Relaxed structures from a DFT study of S at the coincidence interface of Mo(110) with N-terminated TiN(111)

They can include metastable forms and reference structures, such as a clean host or a free molecule. Learned potentials proposed many of the starting structures, and made any amorphous part.

A periodic cell (Mo82N52STi39), relaxed in r2SCAN with the first 40 atoms held:
174
Lattice="7.2762 2.5725 0 -1.819 12.8626 0 -0.2757 -3.5504 21.373" pbc="T T T"
Ti 0.015 -1.74 17.378
Ti 2.944 -1.738 17.407
Ti 1.447 0.794 17.412
Ti 4.363 0.821 17.388
Ti 2.827 3.326 17.446
Ti 5.783 3.336 17.439
Ti 4.052 11.103 17.44
Ti -0.108 3.313 17.484
Ti 4.223 5.902 17.507
Ti -0.28 8.522 17.497
Ti 1.272 5.947 17.57
Ti 2.655 8.497 17.606
Ti 5.615 8.504 17.551
N -0.018 -0.075 18.58
N 2.939 -0.001 18.638
N 1.364 2.379 18.619
N 4.292 2.438 18.578
N 1.493 -2.5 18.743
N 5.896 0.07 18.739
N 2.763 4.922 18.721
N 5.657 4.893 18.734
N -0.099 4.889 18.769
N 4.308 7.502 18.804
N 2.532 10.395 18.79
N 5.403 10.395 18.83
N 1.118 7.726 18.938
Mo 1.327 3.854 20.045
Mo 0.167 -1.526 20.117
Mo 2.932 -1.48 20.129
Mo 4.039 3.883 20.07
Mo 5.771 6.43 20.092
Mo 2.882 6.502 20.074
Mo -0.609 1.146 20.228
Mo 2.06 1.147 20.243
Mo 4.737 1.131 20.185
Mo -0.511 8.806 20.2
Mo 3.935 11.397 20.162
Mo 0.17 6.25 20.304
Mo 4.79 8.903 20.287
Mo 2.164 9.014 20.381
Mo 1.496 3.449 1.007
Mo 4.21 3.45 1.036
Mo 6.936 3.448 1.043
Mo 6.026 6.041 0.968
Mo 0.56 6.061 1.003
Mo 3.28 6.063 0.964
Mo 2.403 8.623 1.016
Mo 5.113 8.643 1.012
Mo 2.372 0.894 1.077
Mo -0.344 8.597 1.097
Mo -1.257 11.19 1.114
Mo 1.481 11.169 1.123
Mo 4.211 11.164 1.105
Mo 3.298 13.777 1.14
Mo 0.574 2.204 3.269
Mo 3.294 2.202 3.292
Mo 6.037 2.199 3.289
Mo -0.301 4.768 3.256
Mo 2.414 4.771 3.254
Mo 5.122 4.775 3.255
Mo 1.527 7.327 3.278
Mo 4.252 7.333 3.261
Mo 0.597 9.888 3.307
Mo 3.334 9.891 3.3
Mo 6.065 9.894 3.293
Mo -0.323 12.475 3.291
Mo 2.399 12.472 3.313
Mo 5.137 12.467 3.322
Mo -0.26 0.954 5.435
Mo 2.446 0.915 5.507
Mo 1.547 3.5 5.504
Mo 4.264 3.5 5.479
Mo 0.624 6.054 5.501
Mo 3.356 6.067 5.5
Mo 6.09 6.069 5.498
Mo -0.302 8.607 5.518
Mo 2.432 8.613 5.507
Mo 5.164 8.626 5.503
Mo -1.204 11.17 5.491
Mo 1.508 11.166 5.501
Mo 4.239 11.177 5.517
Mo 3.336 13.766 5.485
Mo 6.213 2.292 7.561
Mo 1.542 -0.396 7.722
Mo -0.203 4.816 7.718
Mo 2.539 4.827 7.721
Mo 5.272 4.838 7.702
Mo 4.328 7.357 7.737
Mo 2.372 12.38 7.733
Mo 5.134 12.436 7.744
Mo 0.718 2.234 7.774
Mo 3.386 2.245 7.767
Mo -1.181 7.324 7.768
Mo 1.579 7.345 7.752
Mo 0.587 9.86 7.76
Mo 3.353 9.879 7.775
S 5.091 1.067 9.218
Mo -0.242 3.33 10.044
Mo -0.202 8.486 10.043
Mo 2.662 8.453 10.041
Mo 1.238 11.019 10.04
Mo 5.609 3.329 10.058
Mo 2.667 3.398 10.084
Mo 1.18 5.888 10.058
Mo 4.116 5.89 10.064
Mo 5.549 8.466 10.053
Mo -1.684 11.046 10.082
Mo 4.191 11.005 10.056
Mo 1.469 0.702 10.161
N 2.966 -0.079 11.29
N -0.083 -0.019 11.274
N 1.265 2.538 11.329
N 5.626 5.067 11.327
N -0.254 10.19 11.329
N 2.679 10.19 11.324
N 4.213 2.613 11.388
N -0.248 5.061 11.352
N 2.68 5.106 11.372
N 1.22 7.614 11.355
N 4.12 7.619 11.355
N 5.61 10.174 11.355
N 4.167 12.717 11.412
Ti 2.562 11.99 12.437
Ti 1.444 -0.929 12.496
Ti 2.865 1.634 12.451
Ti 5.775 1.631 12.463
Ti -0.118 1.673 12.578
Ti 1.275 4.219 12.601
Ti 4.203 4.25 12.597
Ti -0.218 6.772 12.621
Ti 2.707 6.787 12.633
Ti 5.623 6.779 12.609
Ti -1.726 9.32 12.605
Ti 1.202 9.348 12.599
Ti 4.123 9.352 12.61
N 0.015 -1.799 13.748
N 1.412 0.775 13.713
N 4.355 0.782 13.711
N 5.731 3.349 13.738
N 1.151 11.069 13.743
N -0.155 3.361 13.794
N 2.784 3.354 13.766
N 1.251 5.929 13.821
N 4.183 5.951 13.829
N -0.233 8.476 13.822
N 2.671 8.495 13.82
N 5.595 8.497 13.819
N 4.085 11.056 13.78
Ti -0.034 -0.088 14.978
Ti 2.915 -0.093 14.972
Ti 5.858 -0.099 15.003
Ti 1.348 2.475 14.981
Ti 4.301 2.497 14.984
Ti 5.681 5.06 15.014
Ti -0.301 10.198 15.028
Ti -0.19 5.044 15.072
Ti 2.74 5.071 15.052
Ti 1.225 7.632 15.106
Ti 4.149 7.636 15.099
Ti 2.648 10.201 15.051
Ti 5.594 10.196 15.092
N 1.467 -0.924 16.18
N 4.401 -0.922 16.212
N -0.081 1.629 16.209
N 2.863 1.635 16.18
N 5.8 1.641 16.174
N 4.255 4.2 16.24
N 1.31 4.203 16.286
N -0.209 6.766 16.346
N 5.651 6.773 16.312
N 4.118 9.348 16.339
N -1.753 9.358 16.25
N 1.196 9.353 16.302
N 2.716 6.777 16.352

A periodic cell (Mo82N52STi39), relaxed in r2SCAN with the first 40 atoms held:
174
Lattice="7.2762 2.5725 0 -1.819 12.8626 0 -0.2757 -3.5504 21.373" pbc="T T T"
Ti 0.015 -1.74 17.378
Ti 2.944 -1.738 17.407
Ti 1.447 0.794 17.412
Ti 4.363 0.821 17.388
Ti 2.827 3.326 17.446
Ti 5.783 3.336 17.439
Ti 4.052 11.103 17.44
Ti -0.108 3.313 17.484
Ti 4.223 5.902 17.507
Ti -0.28 8.522 17.497
Ti 1.272 5.947 17.57
Ti 2.655 8.497 17.606
Ti 5.615 8.504 17.551
N -0.018 -0.075 18.58
N 2.939 -0.001 18.638
N 1.364 2.379 18.619
N 4.292 2.438 18.578
N 1.493 -2.5 18.743
N 5.896 0.07 18.739
N 2.763 4.922 18.721
N 5.657 4.893 18.734
N -0.099 4.889 18.769
N 4.308 7.502 18.804
N 2.532 10.395 18.79
N 5.403 10.395 18.83
N 1.118 7.726 18.938
Mo 1.327 3.854 20.045
Mo 0.167 -1.526 20.117
Mo 2.932 -1.48 20.129
Mo 4.039 3.883 20.07
Mo 5.771 6.43 20.092
Mo 2.882 6.502 20.074
Mo -0.609 1.146 20.228
Mo 2.06 1.147 20.243
Mo 4.737 1.131 20.185
Mo -0.511 8.806 20.2
Mo 3.935 11.397 20.162
Mo 0.17 6.25 20.304
Mo 4.79 8.903 20.287
Mo 2.164 9.014 20.381
Mo 1.451 3.45 1.008
Mo 4.165 3.455 1.045
Mo 5.984 6.046 0.971
Mo 0.516 6.068 1.008
Mo 3.24 6.066 0.971
Mo 2.351 8.632 1.022
Mo 5.063 8.649 1.017
Mo 2.323 0.901 1.082
Mo 6.885 3.456 1.055
Mo -0.399 8.606 1.105
Mo -1.312 11.203 1.126
Mo 1.424 11.181 1.132
Mo 4.155 11.176 1.115
Mo 3.242 13.787 1.152
Mo 0.471 2.195 3.286
Mo 3.187 2.207 3.304
Mo 5.931 2.203 3.323
Mo -0.391 4.766 3.254
Mo 2.322 4.769 3.255
Mo 5.032 4.76 3.279
Mo 1.44 7.331 3.28
Mo 4.163 7.332 3.264
Mo 0.498 9.9 3.326
Mo 3.239 9.899 3.304
Mo 5.973 9.9 3.295
Mo -0.441 12.48 3.318
Mo 2.295 12.489 3.338
Mo 5.036 12.478 3.344
Mo 2.282 0.864 5.514
Mo 5.005 0.9 5.525
Mo 1.387 3.485 5.527
Mo 4.104 3.476 5.521
Mo 3.223 6.045 5.504
Mo 0.505 6.065 5.492
Mo 5.926 6.08 5.476
Mo -0.43 8.62 5.521
Mo 2.308 8.621 5.512
Mo 5.032 8.63 5.496
Mo -1.377 11.186 5.537
Mo 1.382 11.171 5.519
Mo 4.105 11.184 5.528
Mo 6.841 3.497 5.567
S 0.313 2.477 7.512
Mo 1.294 -0.463 7.728
Mo 3.06 2.153 7.712
Mo -0.391 4.864 7.685
Mo -1.312 7.356 7.75
Mo 1.437 7.362 7.738
Mo 4.172 7.365 7.719
Mo 5.777 2.098 7.764
Mo 5.103 4.779 7.763
Mo 2.39 4.852 7.756
Mo 0.437 9.889 7.771
Mo 3.212 9.881 7.772
Mo 2.185 12.433 7.763
Mo 4.95 12.423 7.776
Mo -0.076 3.258 9.911
Mo 4.584 0.749 10.042
Mo 1.689 0.789 10.006
Mo -0.209 8.443 10.042
Mo 2.68 8.431 10.045
Mo 5.607 8.416 10.037
Mo 1.298 11.03 10.038
Mo 4.18 11.023 10.044
Mo -1.6 11.051 10.027
Mo 2.967 3.319 10.083
Mo 5.935 3.284 10.095
Mo 1.271 5.87 10.054
Mo 4.234 5.872 10.065
N 0.15 -0.062 11.285
N 3.042 -0.076 11.284
N 1.426 2.532 11.262
N 4.437 2.508 11.306
N -0.176 4.993 11.284
N 2.768 5.09 11.335
N 5.766 5.096 11.289
N 1.243 7.596 11.349
N 4.163 7.613 11.347
N -0.192 10.178 11.324
N 2.709 10.159 11.336
N 5.615 10.151 11.335
N 4.181 12.763 11.316
Ti 1.544 -0.939 12.533
Ti 5.888 1.642 12.525
Ti -0.016 1.664 12.531
Ti 2.939 1.665 12.525
Ti 2.664 11.904 12.542
Ti 1.343 4.209 12.553
Ti 4.294 4.235 12.559
Ti -0.189 6.75 12.603
Ti 2.743 6.77 12.608
Ti 5.685 6.773 12.584
Ti -1.685 9.318 12.568
Ti 1.241 9.321 12.594
Ti 4.166 9.324 12.602
N 0.085 -1.808 13.737
N 1.483 0.779 13.716
N 4.419 0.775 13.718
N 2.853 3.356 13.743
N 5.81 3.354 13.723
N -0.093 3.355 13.769
N 1.29 5.913 13.799
N 4.235 5.922 13.791
N -0.219 8.465 13.795
N 2.705 8.473 13.813
N 5.635 8.48 13.808
N 1.199 11.049 13.756
N 4.125 11.044 13.776
Ti 0.025 -0.08 14.977
Ti 2.96 -0.091 14.983
Ti 5.889 -0.096 14.998
Ti 1.401 2.476 14.974
Ti 4.355 2.491 14.975
Ti 2.782 5.042 15.02
Ti 5.735 5.045 14.996
Ti -0.274 10.194 15.022
Ti 2.664 10.186 15.049
Ti -0.155 5.042 15.06
Ti 1.251 7.617 15.095
Ti 4.185 7.621 15.083
Ti 5.602 10.191 15.068
N 1.492 -0.929 16.185
N 4.426 -0.929 16.215
N -0.053 1.631 16.204
N 2.892 1.64 16.178
N 5.831 1.644 16.174
N 4.28 4.201 16.233
N -1.734 9.351 16.248
N 1.328 4.201 16.276
N -0.204 6.763 16.337
N 2.73 6.766 16.338
N 5.669 6.764 16.302
N 1.209 9.342 16.302
N 4.13 9.337 16.336

A periodic cell (Mo82N52STi39), relaxed in r2SCAN with the first 40 atoms held:
174
Lattice="7.2762 2.5725 0 -1.819 12.8626 0 -0.2757 -3.5504 21.373" pbc="T T T"
Ti 0.015 -1.74 17.378
Ti 2.944 -1.738 17.407
Ti 1.447 0.794 17.412
Ti 4.363 0.821 17.388
Ti 2.827 3.326 17.446
Ti 5.783 3.336 17.439
Ti 4.052 11.103 17.44
Ti -0.108 3.313 17.484
Ti 4.223 5.902 17.507
Ti -0.28 8.522 17.497
Ti 1.272 5.947 17.57
Ti 2.655 8.497 17.606
Ti 5.615 8.504 17.551
N -0.018 -0.075 18.58
N 2.939 -0.001 18.638
N 1.364 2.379 18.619
N 4.292 2.438 18.578
N 1.493 -2.5 18.743
N 5.896 0.07 18.739
N 2.763 4.922 18.721
N 5.657 4.893 18.734
N -0.099 4.889 18.769
N 4.308 7.502 18.804
N 2.532 10.395 18.79
N 5.403 10.395 18.83
N 1.118 7.726 18.938
Mo 1.327 3.854 20.045
Mo 0.167 -1.526 20.117
Mo 2.932 -1.48 20.129
Mo 4.039 3.883 20.07
Mo 5.771 6.43 20.092
Mo 2.882 6.502 20.074
Mo -0.609 1.146 20.228
Mo 2.06 1.147 20.243
Mo 4.737 1.131 20.185
Mo -0.511 8.806 20.2
Mo 3.935 11.397 20.162
Mo 0.17 6.25 20.304
Mo 4.79 8.903 20.287
Mo 2.164 9.014 20.381
Mo 1.47 3.441 1.001
Mo 4.186 3.445 1.03
Mo 6.909 3.444 1.042
Mo 6.003 6.035 0.965
Mo 0.536 6.058 1.001
Mo 3.257 6.057 0.965
Mo 2.374 8.62 1.016
Mo 5.085 8.639 1.011
Mo 2.345 0.887 1.075
Mo -0.373 8.593 1.099
Mo -1.282 11.185 1.116
Mo 1.452 11.165 1.122
Mo 4.184 11.158 1.107
Mo 3.273 13.772 1.144
Mo -0.353 4.75 3.247
Mo 2.362 4.754 3.245
Mo 4.202 7.32 3.25
Mo 0.517 2.184 3.268
Mo 3.236 2.185 3.28
Mo 5.978 2.181 3.293
Mo 5.076 4.753 3.256
Mo 1.481 7.314 3.275
Mo 0.549 9.876 3.314
Mo 3.284 9.882 3.3
Mo 6.022 9.877 3.288
Mo -0.387 12.464 3.299
Mo 2.346 12.461 3.312
Mo 5.086 12.457 3.328
Mo 2.349 0.884 5.497
Mo 1.455 3.47 5.479
Mo 4.179 3.474 5.469
Mo 6.903 3.465 5.487
Mo 0.565 6.027 5.49
Mo 3.286 6.034 5.492
Mo 6.013 6.034 5.489
Mo -0.364 8.593 5.512
Mo 2.372 8.587 5.509
Mo 5.107 8.592 5.491
Mo -1.292 11.161 5.501
Mo 1.443 11.161 5.51
Mo 4.173 11.154 5.508
Mo 3.241 13.751 5.483
Mo 1.363 -0.433 7.719
Mo 0.568 2.195 7.726
Mo 3.241 2.163 7.7
Mo 5.925 2.154 7.696
Mo -0.279 4.781 7.724
Mo 2.446 4.78 7.715
Mo 5.155 4.781 7.722
Mo -1.22 7.245 7.745
Mo 1.574 7.292 7.738
Mo 4.266 7.338 7.72
Mo 2.286 12.421 7.736
Mo 4.95 12.475 7.696
Mo 0.565 9.865 7.769
Mo 3.272 9.866 7.767
S -0.799 8.858 9.338
Mo 1.385 11.161 10.034
Mo 1.58 0.763 10.064
Mo 4.55 0.755 10.055
Mo -0.166 3.289 10.071
Mo 2.842 3.299 10.063
Mo 5.87 3.312 10.062
Mo 1.254 5.881 10.104
Mo 4.168 5.876 10.056
Mo 2.684 8.436 10.067
Mo 5.528 8.351 10.067
Mo 4.201 10.997 10.054
Mo -1.58 11.091 10.051
N 0.075 -0.039 11.304
N 3.033 -0.02 11.332
N 1.37 2.539 11.32
N 4.366 2.538 11.294
N -0.221 5.044 11.344
N 2.735 5.06 11.349
N 5.666 5.088 11.342
N 2.699 10.182 11.327
N 4.167 12.781 11.305
N 1.23 7.609 11.355
N 4.125 7.584 11.384
N 5.514 10.091 11.44
N -0.181 10.34 11.425
Ti 5.856 1.659 12.528
Ti -0.222 6.819 12.492
Ti -1.701 9.329 12.544
Ti 1.165 9.319 12.489
Ti 2.64 11.924 12.55
Ti 1.531 -0.89 12.563
Ti -0.058 1.68 12.564
Ti 2.899 1.693 12.556
Ti 1.3 4.238 12.602
Ti 4.254 4.249 12.58
Ti 2.708 6.776 12.598
Ti 5.649 6.791 12.624
Ti 4.115 9.325 12.649
N 0.066 -1.793 13.738
N 4.403 0.787 13.73
N 5.776 3.363 13.742
N 1.457 0.816 13.755
N -0.126 3.365 13.794
N 2.822 3.373 13.767
N 1.259 5.933 13.805
N 4.212 5.931 13.824
N -0.24 8.48 13.784
N 2.654 8.472 13.825
N 5.611 8.497 13.817
N 1.184 11.063 13.764
N 4.107 11.054 13.784
Ti 0.005 -0.07 14.987
Ti 2.953 -0.071 15
Ti 5.88 -0.093 15.001
Ti 1.38 2.491 14.992
Ti 4.338 2.498 14.986
Ti 2.77 5.044 15.044
Ti 5.715 5.052 15.017
Ti -0.284 10.208 15.024
Ti -0.179 5.058 15.067
Ti 1.237 7.622 15.093
Ti 4.156 7.617 15.114
Ti 2.643 10.192 15.054
Ti 5.585 10.196 15.073
N 1.485 -0.923 16.186
N 4.418 -0.926 16.216
N -0.063 1.635 16.216
N 2.881 1.649 16.19
N 5.823 1.645 16.178
N 4.272 4.204 16.245
N -1.739 9.355 16.246
N 1.316 4.214 16.288
N -0.214 6.771 16.342
N 2.713 6.77 16.345
N 5.661 6.771 16.311
N 1.197 9.346 16.301
N 4.121 9.339 16.335

A periodic cell (Mo83N52STi39), relaxed in r2SCAN with the first 40 atoms held:
175
Lattice="7.2762 2.5725 0 -1.819 12.8626 0 -0.2757 -3.5504 21.373" pbc="T T T"
Ti 0.015 -1.74 17.378
Ti 2.944 -1.738 17.407
Ti 1.447 0.794 17.412
Ti 4.363 0.821 17.388
Ti 2.827 3.326 17.446
Ti 5.783 3.336 17.439
Ti 4.052 11.103 17.44
Ti -0.108 3.313 17.484
Ti 4.223 5.902 17.507
Ti -0.28 8.522 17.497
Ti 1.272 5.947 17.57
Ti 2.655 8.497 17.606
Ti 5.615 8.504 17.551
N -0.018 -0.075 18.58
N 2.939 -0.001 18.638
N 1.364 2.379 18.619
N 4.292 2.438 18.578
N 1.493 -2.5 18.743
N 5.896 0.07 18.739
N 2.763 4.922 18.721
N 5.657 4.893 18.734
N -0.099 4.889 18.769
N 4.308 7.502 18.804
N 2.532 10.395 18.79
N 5.403 10.395 18.83
N 1.118 7.726 18.938
Mo 1.327 3.854 20.045
Mo 0.167 -1.526 20.117
Mo 2.932 -1.48 20.129
Mo 4.039 3.883 20.07
Mo 5.771 6.43 20.092
Mo 2.882 6.502 20.074
Mo -0.609 1.146 20.228
Mo 2.06 1.147 20.243
Mo 4.737 1.131 20.185
Mo -0.511 8.806 20.2
Mo 3.935 11.397 20.162
Mo 0.17 6.25 20.304
Mo 4.79 8.903 20.287
Mo 2.164 9.014 20.381
Mo 1.461 3.445 1.001
Mo 6.899 3.446 1.035
Mo 4.175 3.45 1.025
Mo 5.996 6.038 0.961
Mo 0.527 6.063 0.998
Mo 3.247 6.063 0.958
Mo 2.365 8.627 1.012
Mo 5.077 8.644 1.007
Mo 2.334 0.894 1.072
Mo -0.385 8.601 1.092
Mo -1.294 11.189 1.108
Mo 1.442 11.171 1.117
Mo 4.172 11.166 1.102
Mo 3.259 13.78 1.141
Mo -0.363 4.763 3.243
Mo 2.345 4.76 3.238
Mo 5.054 4.761 3.231
Mo 4.197 7.334 3.229
Mo 0.499 2.193 3.266
Mo 3.214 2.186 3.285
Mo 5.942 2.181 3.276
Mo 1.459 7.334 3.252
Mo 0.527 9.888 3.303
Mo 3.268 9.895 3.29
Mo 6.003 9.89 3.282
Mo -0.407 12.464 3.286
Mo 2.322 12.466 3.313
Mo 5.063 12.46 3.317
Mo 6.834 3.411 5.414
Mo 3.294 6.107 5.408
Mo 2.309 0.883 5.487
Mo 1.424 3.481 5.492
Mo 4.124 3.48 5.486
Mo 6 6.047 5.483
Mo 0.557 6.062 5.47
Mo -0.389 8.61 5.5
Mo 2.36 8.631 5.485
Mo 5.095 8.63 5.478
Mo -1.335 11.152 5.491
Mo 1.407 11.168 5.5
Mo 4.148 11.175 5.508
Mo 3.206 13.73 5.498
Mo 0.341 1.808 7.616
Mo 1.355 -0.52 7.725
Mo 3.195 2.107 7.716
Mo 5.856 2.073 7.713
Mo 5.146 4.787 7.709
Mo -0.34 4.864 7.698
Mo 2.655 5.128 7.66
Mo -1.268 7.352 7.749
Mo 1.466 7.42 7.722
Mo 4.249 7.438 7.737
Mo 2.246 12.409 7.737
Mo 0.486 9.867 7.763
Mo 3.259 9.891 7.756
Mo 4.997 12.423 7.762
S 1.399 3.531 8.535
Mo 4.576 0.747 10.043
Mo -0.212 8.466 10.038
Mo 2.685 8.477 10.049
Mo 5.58 8.463 10.044
Mo -1.598 11.087 10.042
Mo 1.304 11.062 10.026
Mo 4.181 11.054 10.038
Mo 1.598 0.741 10.108
Mo 5.861 3.302 10.058
Mo -0.283 3.375 10.095
Mo 1.222 5.941 10.053
Mo 4.18 5.929 10.103
Mo 3.026 3.389 10.186
N 3.061 -0.076 11.311
N 0.067 -0.039 11.307
N 1.382 2.542 11.305
N 1.236 7.604 11.336
N -0.193 10.197 11.321
N 2.706 10.188 11.338
N 5.608 10.179 11.346
N 4.168 12.78 11.319
N 4.436 2.48 11.36
N -0.206 5.079 11.355
N 2.722 5.124 11.368
N 5.667 5.067 11.392
N 4.151 7.646 11.367
Ti 1.537 -0.927 12.524
Ti 5.867 1.649 12.548
Ti 2.907 1.661 12.542
Ti 2.647 11.917 12.547
Ti -0.036 1.657 12.582
Ti 1.331 4.202 12.588
Ti 4.277 4.245 12.604
Ti -0.195 6.768 12.628
Ti 2.731 6.781 12.626
Ti 5.669 6.79 12.617
Ti -1.697 9.339 12.572
Ti 1.231 9.337 12.597
Ti 4.156 9.346 12.616
N 0.08 -1.796 13.746
N 1.469 0.78 13.731
N 4.414 0.777 13.738
N -0.114 3.365 13.792
N 2.835 3.357 13.769
N 5.789 3.357 13.758
N 1.277 5.925 13.817
N 4.216 5.939 13.82
N -0.229 8.482 13.802
N 2.693 8.486 13.82
N 5.62 8.497 13.828
N 1.187 11.055 13.761
N 4.117 11.058 13.786
Ti 0.018 -0.076 14.987
Ti 2.95 -0.084 14.984
Ti 5.888 -0.097 15.013
Ti 1.387 2.485 14.986
Ti 4.342 2.494 14.992
Ti 2.762 5.056 15.042
Ti 5.719 5.06 15.016
Ti -0.281 10.198 15.027
Ti -0.167 5.057 15.077
Ti 1.243 7.63 15.107
Ti 4.166 7.638 15.101
Ti 2.661 10.192 15.058
Ti 5.594 10.204 15.078
N 1.489 -0.927 16.191
N 4.419 -0.924 16.218
N -0.062 1.633 16.213
N 2.884 1.639 16.185
N 5.826 1.645 16.179
N 4.271 4.204 16.241
N 1.32 4.206 16.288
N -0.208 6.772 16.343
N 2.723 6.774 16.345
N 5.663 6.772 16.309
N 1.206 9.349 16.306
N 4.127 9.344 16.341
N -1.735 9.356 16.256

A slab (Mo83N52STi39), relaxed in r2SCAN with the first 40 atoms held:
175
Lattice="7.2762 2.5725 0 -1.819 12.8626 0 0 0 32.88" pbc="T T F"
Ti 1.447 0.794 12.41
Ti 2.827 3.326 12.444
Ti 5.783 3.336 12.438
Ti 1.125 11.125 12.406
Ti 4.052 11.103 12.439
Ti 2.544 13.684 12.387
Ti 5.472 13.695 12.376
Ti -0.108 3.313 12.483
Ti 4.223 5.902 12.506
Ti -0.28 8.522 12.495
Ti 5.615 8.504 12.55
Ti 1.272 5.947 12.568
Ti 2.655 8.497 12.605
N 1.364 2.379 13.618
N 4.292 2.438 13.577
N 1.12 12.862 13.637
N 5.439 15.36 13.578
N 2.763 4.922 13.72
N 5.657 4.893 13.733
N -0.326 10.363 13.742
N 4.077 12.933 13.737
N -0.099 4.889 13.768
N 4.308 7.502 13.803
N 2.532 10.395 13.789
N 5.403 10.395 13.829
N 1.118 7.726 13.937
Mo 1.327 3.854 15.044
Mo 4.039 3.883 15.068
Mo 5.771 6.43 15.09
Mo 2.882 6.502 15.072
Mo 1.113 11.383 15.127
Mo 5.624 13.909 15.115
Mo 2.06 1.147 15.241
Mo 6.667 3.719 15.226
Mo -0.511 8.806 15.199
Mo 3.935 11.397 15.161
Mo 2.918 13.994 15.183
Mo 0.17 6.25 15.302
Mo 4.79 8.903 15.285
Mo 2.164 9.014 15.379
N 1.363 2.516 6.519
N 4.303 2.508 6.507
N 5.698 5.094 6.538
N -0.303 10.194 6.533
N 1.09 12.778 6.503
N 4.032 12.771 6.515
N 5.425 15.36 6.5
N -0.176 5.085 6.577
N 2.76 5.092 6.558
N 1.23 7.635 6.587
N 4.164 7.645 6.587
N 2.635 10.193 6.555
N 5.572 10.198 6.574
Ti -0.105 1.63 7.282
Ti 2.834 1.625 7.273
Ti 1.299 4.21 7.331
Ti 4.235 4.208 7.303
Ti -0.384 11.911 7.28
Ti 2.557 11.912 7.297
Ti 5.498 11.915 7.321
Ti 3.952 14.485 7.273
Ti -0.235 6.782 7.384
Ti 2.702 6.784 7.379
Ti 5.639 6.787 7.36
Ti 1.163 9.346 7.35
Ti 4.104 9.35 7.372
N 1.432 0.797 8.807
N 2.82 3.378 8.849
N 5.766 3.375 8.823
N 1.159 11.055 8.845
N 2.554 13.647 8.806
N 5.497 13.635 8.82
N -0.118 3.372 8.877
N 1.287 5.933 8.917
N 4.218 5.938 8.901
N -0.246 8.485 8.899
N 2.691 8.492 8.92
N 5.624 8.498 8.921
N 4.093 11.053 8.874
Ti 1.372 2.464 9.945
Ti 5.439 15.339 9.95
Ti 4.321 2.475 9.951
Ti 5.705 5.049 9.968
Ti 2.76 5.056 10.002
Ti -0.304 10.201 9.984
Ti 2.642 10.196 10.017
Ti 5.59 10.205 10.049
Ti 1.105 12.769 9.954
Ti 4.034 12.773 9.965
Ti -0.167 5.067 10.06
Ti 1.248 7.635 10.095
Ti 4.176 7.643 10.089
N -0.066 1.634 11.196
N 2.874 1.641 11.173
N 4.273 4.204 11.227
N -0.345 11.935 11.176
N 2.589 11.936 11.207
N 5.526 11.935 11.243
N 3.993 14.505 11.169
N 1.329 4.203 11.272
N -0.211 6.778 11.333
N 2.728 6.773 11.337
N 5.67 6.769 11.3
N 1.194 9.359 11.294
N 4.12 9.353 11.33
Mo 2.982 2.505 17.34
Mo 5.729 2.489 17.342
Mo 0.26 2.508 17.376
Mo 2.099 5.071 17.388
Mo 4.808 5.088 17.381
Mo -0.624 12.756 17.374
Mo 2.093 12.764 17.409
Mo 4.814 12.764 17.418
Mo -0.646 5.046 17.466
Mo 1.177 7.623 17.491
Mo 3.909 7.618 17.481
Mo 0.253 10.21 17.454
Mo 2.998 10.232 17.516
Mo 5.719 10.217 17.491
Mo 2.084 1.205 19.633
Mo 1.201 3.767 19.636
Mo 3.926 3.768 19.628
Mo 6.643 3.774 19.619
Mo 0.274 6.336 19.676
Mo 3.008 6.338 19.657
Mo 5.741 6.332 19.652
Mo -0.661 8.919 19.674
Mo 2.077 8.923 19.69
Mo 4.815 8.913 19.69
Mo -1.582 11.502 19.658
Mo 1.143 11.501 19.662
Mo 3.879 11.507 19.68
Mo 2.977 14.069 19.653
Mo 0.262 2.481 21.863
Mo 2.988 2.485 21.886
Mo 5.71 2.475 21.904
Mo 2.091 5.043 21.877
Mo -0.64 5.056 21.875
Mo 4.814 5.054 21.858
Mo 1.182 7.628 21.88
Mo 3.909 7.627 21.882
Mo 0.265 10.221 21.883
Mo 2.993 10.209 21.88
Mo 5.724 10.217 21.892
Mo -0.652 12.787 21.874
Mo 2.084 12.81 21.904
Mo 4.809 12.793 21.895
Mo 2.084 1.195 24.127
Mo 1.176 3.789 24.099
Mo 3.919 3.784 24.118
Mo 6.631 3.793 24.059
Mo 0.269 6.344 24.118
Mo 5.736 6.346 24.131
Mo 2.995 6.355 24.117
Mo -0.646 8.903 24.104
Mo 2.073 8.917 24.137
Mo 4.816 8.905 24.122
Mo -1.557 11.512 24.142
Mo 1.167 11.479 24.07
Mo 3.883 11.487 24.123
Mo 2.992 14.066 24.207
Mo 0.334 2.477 26.23
Mo 3.028 2.657 26.213
Mo 2.089 5.11 26.248
Mo 4.866 5.116 26.211
Mo 3.906 7.631 26.247
Mo 0.189 10.212 26.233
Mo 2.94 10.152 26.214
Mo 5.717 10.153 26.247
Mo 4.774 12.603 26.221
Mo -0.624 5.05 26.263
Mo 1.16 7.64 26.261
Mo 0.622 12.77 26.382
Mo 5.335 15.36 26.385
S 2.985 14.058 26.971
